Relaxed structures from a DFT study of interstitial Fe at the perfect screw dislocation in Si (Fd-3m)

They can include metastable forms and reference structures, such as a clean host or a free molecule. Learned potentials proposed many of the starting structures, and made any amorphous part.

The defect in the dipole's cell (FeSi576, charge -1, net moment 1 μB), relaxed in r2SCAN:
577
Lattice="20.3435 -18.8596 1.9249 19.8426 18.8596 -1.9245 0 0 15.3992" pbc="T T T"
Si 28.889 9.808 -0.938
Si 13.272 9.001 -0.751
Si 13.274 6.637 -0.658
Si 26.634 6.754 -0.689
Si 26.646 9.094 -0.704
Si 15.493 9.803 -0.593
Si 15.485 12.167 -0.59
Si 24.412 13.007 -0.571
Si 17.761 5.878 -0.466
Si 24.425 5.936 -0.497
Si 19.97 9.041 -0.499
Si 22.193 9.845 -0.528
Si 22.187 12.204 -0.489
Si 17.713 12.944 -0.476
Si 19.98 6.684 -0.443
Si 17.693 15.299 -0.36
Si 22.225 2.769 -0.265
Si 17.791 3.523 -0.312
Si 24.435 3.582 -0.35
Si 19.909 16.107 -0.315
Si 19.852 18.459 -0.071
Si 15.739 0.363 -0.022
Si 22.231 0.417 0.004
Si 39.055 0.39 -0.02
Si 13.573 -0.454 0.053
Si 26.659 -0.368 0.09
Si 5.6 0.44 0.077
Si 24.637 -3.506 0.397
Si 13.504 -2.814 0.365
Si 28.753 0.585 0.448
Si 5.488 2.784 0.356
Si 34.533 3.489 0.41
Si 26.858 -2.698 0.537
Si 11.319 -3.705 0.648
Si 32.313 2.682 0.571
Si 7.718 3.51 0.603
Si 11.306 -6.025 0.727
Si 7.71 5.885 0.695
Si 29.148 -6.659 0.811
Si 30.001 6.696 0.9
Si 9.925 9.02 0.946
Si 9.924 6.657 1.035
Si 30.014 9.046 0.953
Si 9.054 -6.691 1.052
Si 31.373 -5.898 1.112
Si 31.378 -3.534 1.148
Si 12.164 9.758 1.148
Si 27.751 6.021 1.215
Si 12.202 2.682 1.345
Si 27.741 3.704 1.309
Si 14.404 5.854 1.319
Si 25.539 9.861 1.267
Si 25.541 12.221 1.313
Si 14.386 12.913 1.342
Si 6.765 -2.668 1.38
Si 16.626 6.656 1.425
Si 23.317 6.713 1.437
Si 16.617 9.015 1.355
Si 23.312 9.07 1.388
Si 18.841 9.811 1.419
Si 18.832 12.167 1.449
Si 4.545 -3.489 1.496
Si 33.601 -2.773 1.457
Si 14.422 3.494 1.483
Si 21.098 5.907 1.499
Si 21.052 12.969 1.455
Si 10.288 -0.551 1.605
Si 25.561 2.8 1.579
Si 21.123 3.551 1.646
Si 21.026 15.324 1.587
Si 18.911 2.738 1.654
Si 33.606 -0.43 1.801
Si 2.2 0.415 1.895
Si 12.406 0.356 1.885
Si 18.974 0.388 1.941
Si 25.499 0.441 1.922
Si 35.796 0.368 1.913
Si 16.772 -0.431 1.974
Si 23.332 -0.378 1.96
Si 6.677 -0.342 2.026
Si 19.163 -16.121 2.181
Si 21.372 -15.307 2.202
Si 21.277 -3.54 2.216
Si 16.829 -2.785 2.194
Si 21.349 -12.952 2.334
Si 19.087 -6.701 2.342
Si 21.305 -5.894 2.349
Si 14.618 -3.591 2.297
Si 23.487 -2.724 2.262
Si 35.673 2.709 2.275
Si 4.363 3.572 2.283
Si 16.887 -12.215 2.384
Si 23.566 -12.149 2.406
Si 16.877 -9.86 2.433
Si 23.565 -9.791 2.437
Si 19.098 -9.056 2.385
Si 14.63 -5.946 2.428
Si 14.665 -13.014 2.487
Si 25.789 -6.628 2.503
Si 10.156 -2.776 2.516
Si 12.411 -9.09 2.64
Si 25.785 -8.983 2.568
Si 12.415 -6.743 2.642
Si 28.039 -3.489 2.556
Si 31.159 3.501 2.607
Si 28.025 -5.857 2.676
Si 8.811 2.866 2.652
Si 31.151 5.861 2.736
Si 8.71 0.56 2.931
Si 28.768 0.6 2.89
Si 28.888 9.835 2.932
Si 32.518 -6.756 3.036
Si 7.934 -5.87 3.046
Si 11.056 5.851 3.03
Si 30.275 -2.783 3.078
Si 13.281 8.984 3.123
Si 7.947 -3.501 3.158
Si 28.911 2.901 3.151
Si 11.058 3.485 3.178
Si 13.284 6.628 3.208
Si 26.659 6.721 3.203
Si 26.657 9.078 3.171
Si 15.504 9.778 3.27
Si 22.186 9.841 3.323
Si 15.502 12.131 3.283
Si 24.404 13.001 3.274
Si 34.726 -3.593 3.369
Si 17.748 5.879 3.383
Si 24.437 5.932 3.361
Si 19.97 6.682 3.407
Si 19.962 9.039 3.351
Si 22.181 12.199 3.36
Si 17.719 12.939 3.384
Si 36.939 -2.786 3.516
Si 3.394 -2.721 3.477
Si 15.558 2.706 3.474
Si 17.774 3.52 3.534
Si 24.462 3.576 3.507
Si 17.7 15.294 3.51
Si 19.91 16.106 3.549
Si 22.251 2.767 3.593
Si 3.239 -0.38 3.815
Si 36.938 -0.435 3.779
Si 26.763 -0.324 3.803
Si 15.598 0.362 3.843
Si 32.551 0.374 3.779
Si 39.125 0.384 3.83
Si 19.845 18.455 3.833
Si 13.376 -0.458 3.938
Si 20.115 -0.399 3.887
Si 5.405 0.432 3.897
Si 22.312 0.418 3.883
Si 30.445 -0.58 3.984
Si 22.497 -16.096 4.1
Si 18.043 -15.34 4.144
Si 17.951 -3.569 4.133
Si 20.161 -2.753 4.112
Si 24.643 -3.487 4.24
Si 13.49 -2.804 4.216
Si 5.47 2.791 4.211
Si 18.014 -12.986 4.286
Si 24.687 -12.934 4.333
Si 20.232 -12.179 4.271
Si 20.222 -9.822 4.311
Si 22.444 -9.018 4.348
Si 15.755 -6.727 4.341
Si 22.438 -6.659 4.297
Si 17.973 -5.925 4.262
Si 34.535 3.483 4.266
Si 15.758 -9.084 4.375
Si 24.66 -5.85 4.386
Si 26.865 -2.667 4.351
Si 32.318 2.676 4.416
Si 13.541 -12.238 4.458
Si 26.909 -12.152 4.499
Si 13.539 -9.887 4.519
Si 26.909 -9.797 4.507
Si 11.258 -3.528 4.466
Si 7.655 3.683 4.492
Si 11.265 -5.903 4.567
Si 7.666 6.002 4.562
Si 29.138 -9.043 4.742
Si 29.145 -6.686 4.659
Si 30.023 6.65 4.731
Si 9.924 9.026 4.8
Si 30.02 9.012 4.792
Si 9.047 -6.665 4.919
Si 31.406 -6.035 4.938
Si 31.428 -3.72 4.948
Si 9.917 6.669 4.882
Si 12.162 9.756 5.018
Si 27.807 5.888 5.081
Si 25.529 9.87 5.112
Si 6.773 -2.701 5.203
Si 12.211 2.651 5.227
Si 27.837 3.515 5.199
Si 14.403 5.84 5.184
Si 16.62 9.007 5.221
Si 23.308 9.066 5.237
Si 25.527 12.225 5.165
Si 14.384 12.902 5.196
Si 4.549 -3.502 5.338
Si 33.611 -2.824 5.289
Si 14.429 3.476 5.347
Si 21.093 5.907 5.344
Si 16.626 6.648 5.286
Si 23.313 6.709 5.284
Si 18.844 9.809 5.275
Si 18.839 12.165 5.306
Si 21.061 12.973 5.309
Si 25.603 2.785 5.434
Si 21.04 15.329 5.44
Si 8.69 0.531 5.453
Si 18.905 2.739 5.495
Si 21.117 3.552 5.486
Si 33.702 -0.47 5.595
Si 6.572 -0.375 5.732
Si 35.857 0.35 5.74
Si 16.782 -0.433 5.769
Si 23.503 -0.365 5.818
Si 2.204 0.411 5.808
Si 18.974 0.387 5.753
Si 25.746 0.448 5.78
Si 12.297 0.325 5.883
Si 19.172 -16.127 6.03
Si 21.381 -15.316 6.05
Si 16.825 -2.785 6.034
Si 14.614 -3.596 6.142
Si 21.291 -3.529 6.066
Si 23.508 -2.715 6.113
Si 35.68 2.684 6.121
Si 4.353 3.569 6.142
Si 21.355 -12.961 6.184
Si 16.886 -12.215 6.236
Si 19.1 -9.053 6.238
Si 19.093 -6.696 6.196
Si 21.313 -5.886 6.201
Si 14.666 -13.02 6.343
Si 23.572 -12.158 6.257
Si 16.879 -9.858 6.285
Si 23.564 -9.802 6.286
Si 25.784 -6.659 6.344
Si 14.63 -5.951 6.27
Si 25.789 -9.02 6.411
Si 12.408 -6.736 6.445
Si 28.012 -3.509 6.371
Si 30.455 -0.632 6.419
Si 8.821 2.756 6.359
Si 12.408 -9.093 6.464
Si 28.007 -5.874 6.514
Si 10.163 -2.886 6.512
Si 31.159 3.465 6.478
Si 31.148 5.832 6.589
Si 30.282 -2.921 6.782
Si 10.264 -0.579 6.786
Si 28.894 9.795 6.776
Si 32.513 -6.762 6.918
Si 7.917 -5.868 6.912
Si 11.038 5.854 6.876
Si 7.916 -3.501 7.041
Si 11.027 3.484 7.002
Si 26.657 6.717 7.004
Si 13.276 8.984 6.986
Si 26.655 9.066 6.993
Si 28.977 2.703 7.116
Si 13.273 6.625 7.063
Si 15.497 9.786 7.128
Si 15.494 12.145 7.145
Si 24.41 13.01 7.132
Si 34.718 -3.61 7.22
Si 17.758 5.881 7.238
Si 24.439 5.921 7.199
Si 19.969 9.041 7.204
Si 22.191 9.845 7.174
Si 22.186 12.204 7.214
Si 17.717 12.939 7.235
Si 3.415 -2.719 7.323
Si 15.579 2.707 7.334
Si 24.454 3.564 7.341
Si 19.978 6.685 7.259
Si 36.921 -2.788 7.375
Si 22.241 2.763 7.427
Si 17.788 3.525 7.388
Si 17.698 15.293 7.359
Si 19.91 16.106 7.395
Si 32.451 0.232 7.467
Si 19.844 18.458 7.648
Si 3.377 -0.376 7.682
Si 20.093 -0.404 7.709
Si 36.852 -0.442 7.681
Si 15.733 0.364 7.679
Si 22.306 0.411 7.68
Si 39.046 0.376 7.703
Si 13.569 -0.454 7.754
Si 26.832 -0.353 7.82
Si 5.601 0.44 7.782
Si 29.06 0.427 7.902
Si 22.484 -16.096 7.968
Si 18.043 -15.349 7.992
Si 17.945 -3.567 7.979
Si 20.158 -2.756 7.957
Si 18.012 -12.995 8.134
Si 20.229 -12.185 8.118
Si 22.437 -6.665 8.146
Si 17.964 -5.925 8.111
Si 24.642 -3.504 8.082
Si 13.502 -2.815 8.067
Si 5.487 2.786 8.059
Si 34.516 3.43 8.112
Si 24.685 -12.935 8.195
Si 20.221 -9.829 8.16
Si 15.751 -9.089 8.227
Si 22.442 -9.023 8.197
Si 15.745 -6.731 8.192
Si 24.659 -5.863 8.229
Si 26.862 -2.701 8.207
Si 32.319 2.546 8.232
Si 13.531 -12.241 8.311
Si 7.718 3.513 8.306
Si 26.899 -12.134 8.399
Si 13.525 -9.877 8.366
Si 26.9 -9.786 8.386
Si 11.305 -6.028 8.431
Si 11.318 -3.707 8.351
Si 7.71 5.888 8.398
Si 29.127 -6.68 8.508
Si 29.132 -9.039 8.596
Si 30.029 6.613 8.597
Si 9.923 6.664 8.739
Si 9.921 9.029 8.651
Si 30.025 8.987 8.652
Si 9.056 -6.7 8.761
Si 31.365 -5.972 8.784
Si 31.376 -3.637 8.783
Si 27.773 5.952 8.903
Si 12.151 9.789 8.867
Si 12.203 2.681 9.048
Si 27.763 3.62 8.971
Si 14.405 5.852 9.034
Si 25.542 9.851 8.956
Si 25.543 12.214 9.008
Si 33.579 -2.836 9.119
Si 6.764 -2.666 9.083
Si 16.627 6.655 9.134
Si 23.321 6.705 9.129
Si 16.619 9.013 9.072
Si 23.315 9.063 9.083
Si 18.843 9.81 9.125
Si 14.368 12.941 9.053
Si 4.545 -3.486 9.199
Si 14.422 3.492 9.19
Si 21.101 5.902 9.193
Si 18.834 12.166 9.157
Si 21.053 12.97 9.159
Si 10.287 -0.551 9.307
Si 18.914 2.734 9.347
Si 25.57 2.781 9.275
Si 21.126 3.546 9.335
Si 21.028 15.324 9.291
Si 33.359 -0.536 9.514
Si 23.393 -0.384 9.649
Si 35.615 0.3 9.602
Si 2.194 0.417 9.603
Si 12.404 0.356 9.586
Si 18.986 0.383 9.619
Si 25.581 0.428 9.621
Si 16.779 -0.435 9.662
Si 6.681 -0.339 9.728
Si 19.141 -16.133 9.896
Si 21.355 -15.314 9.909
Si 21.284 -3.543 9.914
Si 16.829 -2.79 9.891
Si 21.341 -12.959 10.038
Si 19.086 -6.709 10.042
Si 21.305 -5.899 10.048
Si 14.617 -3.597 9.996
Si 23.5 -2.733 9.957
Si 35.606 2.647 10.003
Si 4.362 3.578 9.984
Si 16.871 -12.24 10.085
Si 23.56 -12.152 10.108
Si 16.869 -9.879 10.133
Si 23.561 -9.795 10.138
Si 19.09 -9.067 10.086
Si 14.627 -5.954 10.128
Si 30.314 -0.271 10.073
Si 14.65 -13.061 10.184
Si 25.782 -6.628 10.2
Si 28.011 -3.478 10.21
Si 10.155 -2.776 10.217
Si 12.41 -9.11 10.34
Si 25.78 -8.983 10.267
Si 12.413 -6.758 10.341
Si 31.154 3.319 10.337
Si 28.011 -5.845 10.37
Si 8.815 2.87 10.352
Si 31.162 5.74 10.443
Si 30.21 -2.635 10.513
Si 8.714 0.564 10.632
Si 28.892 9.814 10.617
Si 7.935 -5.872 10.746
Si 11.057 5.858 10.731
Si 32.493 -6.713 10.758
Si 13.273 9.01 10.831
Si 7.947 -3.502 10.858
Si 28.857 2.88 10.876
Si 11.061 3.49 10.879
Si 13.28 6.646 10.915
Si 26.663 6.705 10.878
Si 26.66 9.063 10.854
Si 19.967 9.035 11.05
Si 15.497 9.8 10.976
Si 22.189 9.839 11.018
Si 15.486 12.16 10.989
Si 24.407 13 10.968
Si 34.692 -3.559 11.076
Si 17.753 5.872 11.083
Si 24.438 5.926 11.053
Si 19.974 6.678 11.103
Si 22.185 12.196 11.058
Si 17.712 12.948 11.084
Si 36.915 -2.779 11.217
Si 3.395 -2.717 11.178
Si 15.563 2.699 11.173
Si 17.778 3.515 11.231
Si 24.453 3.571 11.194
Si 17.689 15.303 11.205
Si 19.903 16.109 11.246
Fe 32.233 0.503 11.295
Si 22.242 2.762 11.283
Si 28.624 0.643 11.416
Si 3.245 -0.376 11.515
Si 36.848 -0.427 11.464
Si 15.604 0.356 11.534
Si 39.063 0.381 11.524
Si 19.833 18.46 11.511
Si 13.38 -0.461 11.634
Si 20.107 -0.407 11.567
Si 26.584 -0.383 11.644
Si 5.41 0.438 11.596
Si 22.301 0.411 11.551
Si 22.495 -16.093 11.802
Si 17.949 -3.578 11.83
Si 20.161 -2.761 11.809
Si 17.987 -15.376 11.857
Si 24.633 -3.509 11.945
Si 13.489 -2.807 11.913
Si 5.476 2.798 11.908
Si 17.989 -13.015 11.99
Si 24.691 -12.926 12.033
Si 20.211 -12.197 11.973
Si 20.21 -9.838 12.012
Si 22.433 -9.03 12.049
Si 15.749 -6.743 12.039
Si 22.427 -6.672 11.999
Si 17.967 -5.935 11.96
Si 34.449 3.434 12.005
Si 15.746 -9.104 12.074
Si 24.648 -5.866 12.089
Si 26.857 -2.709 12.061
Si 13.527 -12.283 12.159
Si 26.913 -12.135 12.199
Si 13.528 -9.921 12.218
Si 26.916 -9.776 12.207
Si 11.258 -3.533 12.163
Si 7.66 3.693 12.189
Si 11.264 -5.909 12.263
Si 32.203 2.593 12.295
Si 7.673 6.014 12.26
Si 29.144 -9.004 12.44
Si 29.146 -6.635 12.351
Si 30.015 6.625 12.419
Si 30.018 8.994 12.479
Si 9.928 9.052 12.492
Si 9.05 -6.679 12.611
Si 31.362 -5.826 12.598
Si 31.355 -3.438 12.552
Si 9.923 6.689 12.578
Si 30.512 0.44 12.652
Si 12.146 9.845 12.699
Si 27.776 5.925 12.792
Si 25.53 9.868 12.8
Si 6.774 -2.697 12.9
Si 33.557 -2.628 12.934
Si 12.214 2.65 12.924
Si 27.774 3.573 12.902
Si 14.407 5.837 12.877
Si 16.621 9.009 12.913
Si 23.31 9.066 12.932
Si 25.529 12.222 12.857
Si 14.356 12.991 12.877
Si 4.552 -3.503 13.034
Si 14.433 3.473 13.043
Si 21.094 5.905 13.04
Si 16.628 6.648 12.981
Si 23.312 6.709 12.977
Si 18.846 9.809 12.971
Si 18.839 12.167 12.999
Si 21.062 12.972 13.004
Si 33.516 -0.214 13.116
Si 25.558 2.791 13.14
Si 21.04 15.329 13.133
Si 8.695 0.535 13.151
Si 18.904 2.735 13.192
Si 21.115 3.549 13.182
Si 6.576 -0.371 13.429
Si 18.97 0.382 13.441
Si 35.757 0.371 13.431
Si 16.78 -0.438 13.462
Si 23.371 -0.378 13.54
Si 2.197 0.414 13.497
Si 25.552 0.45 13.527
Si 12.303 0.324 13.58
Si 19.159 -16.13 13.729
Si 21.371 -15.318 13.748
Si 16.823 -2.789 13.73
Si 14.613 -3.6 13.839
Si 21.281 -3.541 13.768
Si 23.496 -2.726 13.819
Si 35.682 2.707 13.825
Si 4.358 3.574 13.838
Si 21.352 -12.961 13.883
Si 16.862 -12.236 13.939
Si 19.088 -9.064 13.937
Si 19.083 -6.707 13.896
Si 21.302 -5.897 13.902
Si 23.572 -12.154 13.956
Si 16.866 -9.875 13.985
Si 23.567 -9.797 13.986
Si 14.627 -5.956 13.967
Si 14.637 -13.054 14.052
Si 25.794 -9.008 14.113
Si 12.405 -6.743 14.14
Si 25.79 -6.644 14.05
Si 28.016 -3.477 14.099
Si 8.824 2.76 14.056
Si 12.402 -9.102 14.158
Si 28.017 -5.847 14.224
Si 10.164 -2.885 14.208
Si 31.085 3.54 14.232
Si 31.119 5.892 14.32
Si 30.273 -2.812 14.525
Si 10.268 -0.578 14.483
Si 32.475 -6.639 14.584
Si 7.917 -5.868 14.601
Si 11.041 5.859 14.567
Si 7.917 -3.501 14.735
Si 11.03 3.488 14.697
Si 30.486 -0.506 14.787
Si 28.884 2.777 14.836
Si 34.666 -3.495 14.878
Si 3.416 -2.72 15.018
Si 15.581 2.704 15.032
Si 36.905 -2.764 15.061
Si 36.86 -0.418 15.328
Si 32.573 0.393 15.303
Si 3.376 -0.377 15.37
Si 20.043 -0.405 15.421
Si 22.49 -16.092 15.659
Si 18.043 -15.336 15.69
Si 17.938 -3.569 15.679
Si 20.149 -2.758 15.658
Si 18.014 -12.985 15.831
Si 20.23 -12.18 15.815
Si 22.434 -6.666 15.847
Si 17.96 -5.926 15.811
Si 24.691 -12.93 15.892
Si 20.222 -9.826 15.858
Si 15.748 -9.086 15.925
Si 22.442 -9.021 15.896
Si 15.742 -6.729 15.891
Si 24.656 -5.864 15.935
Si 13.519 -12.231 16.014
Si 26.905 -12.126 16.097
Si 13.521 -9.868 16.065
Si 26.91 -9.775 16.085
Si 29.144 -9.023 16.295
